Relaxed crystal structures

ZnFe2(SeO3)4 (Pc), relaxed in r2SCAN+U:
{"group": "Pc", "cell": {"a": 8.223, "b": 8.033, "c": 8.091, "beta": 92.26}, "sites": [["Zn", "2a", 0.0002, 0.0997, -0.0005], ["Fe", "2a", 0.1629, 0.2621, 0.4055], ["Fe", "2a", 0.6539, 0.2367, 0.8989], ["Se", "2a", 0.3408, 0.0685, 0.1081], ["Se", "2a", 0.4835, 0.4419, 0.5748], ["Se", "2a", 0.7485, 0.1798, 0.3203], ["Se", "2a", 0.9722, 0.4026, 0.7066], ["O", "2a", 0.046, 0.4688, 0.3573], ["O", "2a", 0.1431, 0.305, 0.6476], ["O", "2a", 0.175, 0.19, 0.165], ["O", "2a", 0.2235, 0.0169, 0.449], ["O", "2a", 0.3886, 0.3361, 0.4132], ["O", "2a", 0.4436, 0.215, 0.0086], ["O", "2a", 0.5855, 0.2795, 0.667], ["O", "2a", 0.6393, 0.008, 0.3497], ["O", "2a", 0.6405, 0.4711, 0.9713], ["O", "2a", 0.7981, 0.164, 0.1148], ["O", "2a", 0.8945, 0.2477, 0.8301], ["O", "2a", 0.9347, 0.1291, 0.4134]]}

Fe2(SeO4)3 (R-3), relaxed in r2SCAN+U:
{"group": "R-3", "cell": {"a": 8.526, "c": 23.194}, "sites": [["Fe", "6c", 0, 0, 0.15], ["Fe", "6c", 0, 0, 0.3566], ["Se", "18f", 0.2858, -0.0033, 0.2488], ["O", "18f", 0.1234, 0.9024, 0.2003], ["O", "18f", 0.2046, 1.0138, 0.3112], ["O", "18f", 0.4422, 0.203, 0.2311], ["O", "18f", 0.3754, 0.8671, 0.2551]]}

Fe2(SeO3)2(SeO4) (C2/c), relaxed in r2SCAN+U:
{"group": "C2/c", "cell": {"a": 12.547, "b": 8.588, "c": 8.702, "beta": 112.12}, "sites": [["Fe", "8f", 0.1263, 0.237, 0.0196], ["Se", "4e", 0, 0.4449, 0.25], ["Se", "8f", 0.1602, 0.1348, 0.6519], ["O", "8f", 0.0766, 0.4525, 0.9124], ["O", "8f", 0.092, 0.6707, 0.7117], ["O", "8f", 0.0172, 0.1425, 0.6033], ["O", "8f", 0.2079, 0.1762, 0.8647], ["O", "8f", 0.1864, 0.943, 0.6662]]}

Fe2(SeO3)2(SeO4) (P-1), relaxed in r2SCAN+U:
{"group": "P-1", "cell": {"a": 7.342, "b": 7.593, "c": 8.615, "alpha": 72.46, "beta": 75.27, "gamma": 68.42}, "sites": [["Fe", "2i", 0.1006, 0.1516, 0.0107], ["Fe", "2i", 0.3723, 0.3608, 0.4901], ["Se", "2i", 0.0504, 0.7948, 0.3519], ["Se", "2i", 0.2952, 0.5079, 0.8362], ["Se", "2i", 0.4619, 0.0589, 0.2303], ["O", "2i", 0.0453, 0.8907, 0.1409], ["O", "2i", 0.1379, 0.7292, 0.849], ["O", "2i", 0.1394, 0.3821, 0.855], ["O", "2i", 0.1791, 0.2234, 0.585], ["O", "2i", 0.201, 0.566, 0.3443], ["O", "2i", 0.2425, 0.1767, 0.1739], ["O", "2i", 0.3648, 0.9585, 0.9325], ["O", "2i", 0.3679, 0.5465, 0.6212], ["O", "2i", 0.4516, 0.8437, 0.3432], ["O", "2i", 0.4942, 0.8103, 0.6714]]}

Zn2Fe3(SeO4)6 (P-1), relaxed in r2SCAN+U:
{"group": "P-1", "cell": {"a": 8.684, "b": 8.758, "c": 9.14, "alpha": 98.27, "beta": 101.59, "gamma": 119.8}, "sites": [["Fe", "1a", 0, 0, 0], ["Zn", "2i", 0.8088, 0.4733, 0.4092], ["Fe", "2i", 0.6356, 0.3067, 0.9387], ["Se", "2i", 0.0359, 0.3912, 0.192], ["Se", "2i", 0.7508, 0.6956, 0.1954], ["Se", "2i", 0.4439, 0.108, 0.1998], ["O", "2i", 0.0273, 0.4548, 0.3726], ["O", "2i", 0.8281, 0.6941, 0.3762], ["O", "2i", 0.5802, 0.2431, 0.3786], ["O", "2i", 0.8993, 0.4404, 0.0879], ["O", "2i", 0.6148, 0.4765, 0.0949], ["O", "2i", 0.5845, 0.1625, 0.0925], ["O", "2i", 0.2534, 0.5245, 0.1944], ["O", "2i", 0.6212, 0.785, 0.1939], ["O", "2i", 0.3605, 0.8918, 0.198], ["O", "2i", 0.9631, 0.1754, 0.153], ["O", "2i", 0.9249, 0.8098, 0.1321], ["O", "2i", 0.2768, 0.1427, 0.1446]]}

Fe4(SeO3)3(SeO4)3 (P-1), relaxed in r2SCAN+U:
{"group": "P-1", "cell": {"a": 8.484, "b": 8.471, "c": 16.638, "alpha": 94.75, "beta": 81.27, "gamma": 119.94}, "sites": [["Fe", "2i", 0.8671, 1.0022, 0.4503], ["Fe", "2i", 0.9364, 1.0068, 0.2156], ["Fe", "2i", 0.5981, 0.342, 0.2599], ["Fe", "2i", 0.6755, 0.3338, 0.9676], ["Se", "2i", 0.2225, 0.9849, 0.337], ["Se", "2i", 0.9204, 0.3352, 0.3454], ["Se", "2i", 0.5711, 0.6955, 0.3437], ["Se", "2i", 0.345, 0.3374, 0.1203], ["Se", "2i", 0.6298, 0.0454, 0.1196], ["Se", "2i", 0.9233, 0.6246, 0.1191], ["O", "2i", 0.0441, 0.9093, 0.286], ["O", "2i", 0.016, 0.231, 0.283], ["O", "2i", 0.6969, 0.88, 0.2844], ["O", "2i", 0.097, -0.0087, 0.4357], ["O", "2i", 0.881, 0.2225, 0.4358], ["O", "2i", 0.6528, 0.7907, 0.4359], ["O", "2i", 0.3489, 0.2089, 0.3244], ["O", "2i", 0.7026, 0.243, 0.3259], ["O", "2i", 0.6713, 0.5657, 0.3249], ["O", "2i", 0.4894, 0.4367, 0.1883], ["O", "2i", 0.5137, 0.1118, 0.1892], ["O", "2i", 0.8391, 0.4614, 0.1871], ["O", "2i", 0.4524, 0.3208, 0.032], ["O", "2i", 0.6684, 0.1425, 0.0321], ["O", "2i", 0.8499, 0.5404, 0.0312], ["O", "2i", 0.183, 0.1302, 0.1457], ["O", "2i", 0.8312, 0.0987, 0.1433], ["O", "2i", 0.8638, 0.7799, 0.1453], ["O", "2i", 0.2559, 0.4667, 0.1113], ["O", "2i", 0.5034, 0.8242, 0.1108], ["O", "2i", 0.1466, 0.7158, 0.1101]]}

ZnFe2(SeO4)4 (P-1), relaxed in r2SCAN+U:
{"group": "P-1", "cell": {"a": 8.662, "b": 9.889, "c": 9.344, "alpha": 75.04, "beta": 99.56, "gamma": 90.02}, "sites": [["Zn", "2i", 0.8169, 0.7571, 0.3981], ["Fe", "2i", 0.7381, 0.8939, 0.9313], ["Fe", "2i", 0.7544, 0.3677, 0.0145], ["Se", "2i", 0.073, 0.8205, 0.186], ["Se", "2i", 0.6452, 0.0439, 0.1985], ["Se", "2i", 0.6224, 0.6088, 0.1602], ["Se", "2i", 0.1241, 0.3474, 0.2162], ["O", "2i", 0.9194, 0.9193, 0.0883], ["O", "2i", 0.6248, 0.9415, 0.084], ["O", "2i", 0.744, 0.6987, 0.0584], ["O", "2i", 0.2294, 0.9154, 0.1945], ["O", "2i", 0.4702, 0.1086, 0.2009], ["O", "2i", 0.1466, 0.1866, 0.1986], ["O", "2i", 0.7633, 0.1726, 0.1532], ["O", "2i", 0.6284, 0.4472, 0.1434], ["O", "2i", 0.9457, 0.4131, 0.1398], ["O", "2i", 0.1064, 0.6927, 0.1119], ["O", "2i", 0.4429, 0.679, 0.1031], ["O", "2i", 0.2573, 0.449, 0.1436], ["O", "2i", 0.0328, 0.755, 0.3553], ["O", "2i", 0.7207, 0.9448, 0.3662], ["O", "2i", 0.6801, 0.615, 0.3345], ["O", "2i", 0.147, 0.3448, 0.3929]]}

ZnFe2(SeO4)4 (P-1), relaxed in r2SCAN+U:
{"group": "P-1", "cell": {"a": 8.601, "b": 8.599, "c": 17.177, "alpha": 80.46, "beta": 96.02, "gamma": 120.04}, "sites": [["Zn", "1a", 0, 0, 0], ["Zn", "2i", 0.3482, 0.534, 0.4525], ["Fe", "2i", 0.6824, 0.2593, 0.2421], ["Fe", "2i", 0.3437, 0.6028, 0.2129], ["Fe", "2i", 0.0205, 0.9215, 0.2776], ["Se", "2i", 0.6483, 0.5508, 0.3447], ["Se", "2i", 0.3689, 0.8691, 0.3475], ["Se", "2i", 0.0493, 0.2726, 0.3471], ["Se", "2i", 0.7246, 0.9664, 0.1462], ["Se", "2i", 0.9977, 0.6618, 0.1463], ["Se", "2i", 0.3062, 0.2436, 0.1453], ["O", "2i", 0.5677, 0.5056, 0.4362], ["O", "2i", 0.3922, 0.7808, 0.4383], ["O", "2i", 0.1157, 0.325, 0.4378], ["O", "2i", 0.7995, 1.0095, 0.0582], ["O", "2i", 0.9749, 0.7512, 0.0584], ["O", "2i", 0.2387, 0.1898, 0.0574], ["O", "2i", 0.5492, 0.6578, 0.2966], ["O", "2i", 0.2728, 0.6972, 0.2966], ["O", "2i", 0.2322, 0.3806, 0.2954], ["O", "2i", 0.8092, 0.8547, 0.2053], ["O", "2i", 0.0975, 0.8197, 0.205], ["O", "2i", 0.1322, 0.1445, 0.2033], ["O", "2i", 0.867, 0.6815, 0.3492], ["O", "2i", 0.2374, 0.9574, 0.3479], ["O", "2i", 0.9623, 0.0526, 0.348], ["O", "2i", 0.5027, 0.8368, 0.1491], ["O", "2i", 0.127, 0.5682, 0.1484], ["O", "2i", 0.3984, 0.4647, 0.1486], ["O", "2i", 0.5865, 0.3549, 0.3171], ["O", "2i", 0.5696, 1.0231, 0.3164], ["O", "2i", 0.9021, 0.3387, 0.3159], ["O", "2i", 0.7806, 0.1599, 0.1781], ["O", "2i", 0.7976, 0.5032, 0.1793], ["O", "2i", 0.4556, 0.1793, 0.1789]]}

ZnFe2(SeO4)4 (P-1), relaxed in r2SCAN+U:
{"group": "P-1", "cell": {"a": 9.98, "b": 9.938, "c": 9.554, "alpha": 71.69, "beta": 111.32, "gamma": 119.77}, "sites": [["Zn", "2i", 0.8478, 0.6821, 0.3937], ["Fe", "2i", 0.7277, 0.7545, 0.9266], ["Fe", "2i", 0.7507, 0.2492, -0.0062], ["Se", "2i", 0.0919, 0.8575, 0.1977], ["Se", "2i", 0.6399, 0.8703, 0.1614], ["Se", "2i", 0.6619, 0.4052, 0.1912], ["Se", "2i", 0.1341, 0.3987, 0.2181], ["O", "2i", 0.9211, 0.8608, 0.0901], ["O", "2i", 0.6039, 0.7532, 0.0502], ["O", "2i", 0.701, 0.5441, 0.0436], ["O", "2i", 0.2441, 0.0319, 0.1916], ["O", "2i", 0.4842, 0.346, 0.2161], ["O", "2i", 0.1568, 0.2523, 0.1991], ["O", "2i", 0.4695, 0.8713, 0.1417], ["O", "2i", 0.1289, 0.738, 0.1475], ["O", "2i", 0.2706, 0.5678, 0.157], ["O", "2i", 0.9554, 0.384, 0.1226], ["O", "2i", 0.6729, 0.2555, 0.1641], ["O", "2i", 0.7682, 0.0523, 0.114], ["O", "2i", 0.0684, 0.7948, 0.3721], ["O", "2i", 0.7184, 0.8015, 0.3352], ["O", "2i", 0.7915, 0.4776, 0.3445], ["O", "2i", 0.1591, 0.3952, 0.3961]]}

ZnFe2(SeO4)4 (P-1), relaxed in r2SCAN+U:
{"group": "P-1", "cell": {"a": 8.674, "b": 10.038, "c": 9.519, "alpha": 88.89, "beta": 67.39, "gamma": 89.86}, "sites": [["Zn", "2i", 0.8409, 0.7402, 0.3907], ["Fe", "2i", 0.0282, 0.753, 0.9254], ["Fe", "1d", 0.5, 0, 0], ["Fe", "1e", 0.5, 0.5, 0], ["Se", "2i", 0.2329, 0.7463, 0.1605], ["Se", "2i", 0.7552, 0.973, 0.1923], ["Se", "2i", 0.7611, 0.5347, 0.1941], ["Se", "2i", 0.2688, 0.2448, 0.2153], ["O", "2i", 0.1601, 0.814, 0.0406], ["O", "2i", 0.8636, 0.8877, 0.0419], ["O", "2i", 0.937, 0.6142, 0.093], ["O", "2i", 0.3981, 0.8352, 0.1419], ["O", "2i", 0.5889, 0.0291, 0.1672], ["O", "2i", 0.3066, 0.0977, 0.1373], ["O", "2i", 0.8597, 0.0996, 0.2225], ["O", "2i", 0.7864, 0.3726, 0.1885], ["O", "2i", 0.1077, 0.3099, 0.1874], ["O", "2i", 0.2852, 0.5884, 0.1256], ["O", "2i", 0.612, 0.578, 0.1355], ["O", "2i", 0.4345, 0.3417, 0.14], ["O", "2i", 0.0843, 0.7516, 0.3321], ["O", "2i", 0.7028, 0.8762, 0.3442], ["O", "2i", 0.717, 0.5825, 0.3696], ["O", "2i", 0.2255, 0.2239, 0.3951]]}
